Relaxed crystal structures

Y2Pd2Pb (P4/mbm), relaxed in PBEsol:
{"group": "P4/mbm", "cell": {"a": 7.744, "c": 3.629}, "sites": [["Y", "4h", 0.1734, 0.6734, 0.5], ["Pd", "4g", 0.3748, 0.8748, 0], ["Pb", "2a", 0, 0, 0]]}

Pd5PbTe2 (I4/mmm), relaxed in r2SCAN:
{"group": "I4/mmm", "cell": {"a": 4.079, "c": 20.113}, "sites": [["Pb", "2a", 0, 0, 0], ["Pd", "2b", 0, 0, 0.5], ["Pd", "8g", 0, 0.5, 0.1015], ["Te", "4e", 0, 0, 0.3153]]}

SrPdPb (P-62m), relaxed in r2SCAN:
{"group": "P-62m", "cell": {"a": 7.809, "c": 4.398}, "sites": [["Sr", "3g", 0.5902, 0, 0.5], ["Pb", "3f", 0.2498, 0, 0], ["Pd", "2c", "1/3", "2/3", 0], ["Pd", "1b", 0, 0, 0.5]]}

ThPdPb (P-62m), relaxed in r2SCAN:
{"group": "P-62m", "cell": {"a": 7.645, "c": 4.374}, "sites": [["Th", "3g", 0.5971, 0, 0.5], ["Pb", "3f", 0.2611, 0, 0], ["Pd", "2c", "1/3", "2/3", 0], ["Pd", "1b", 0, 0, 0.5]]}
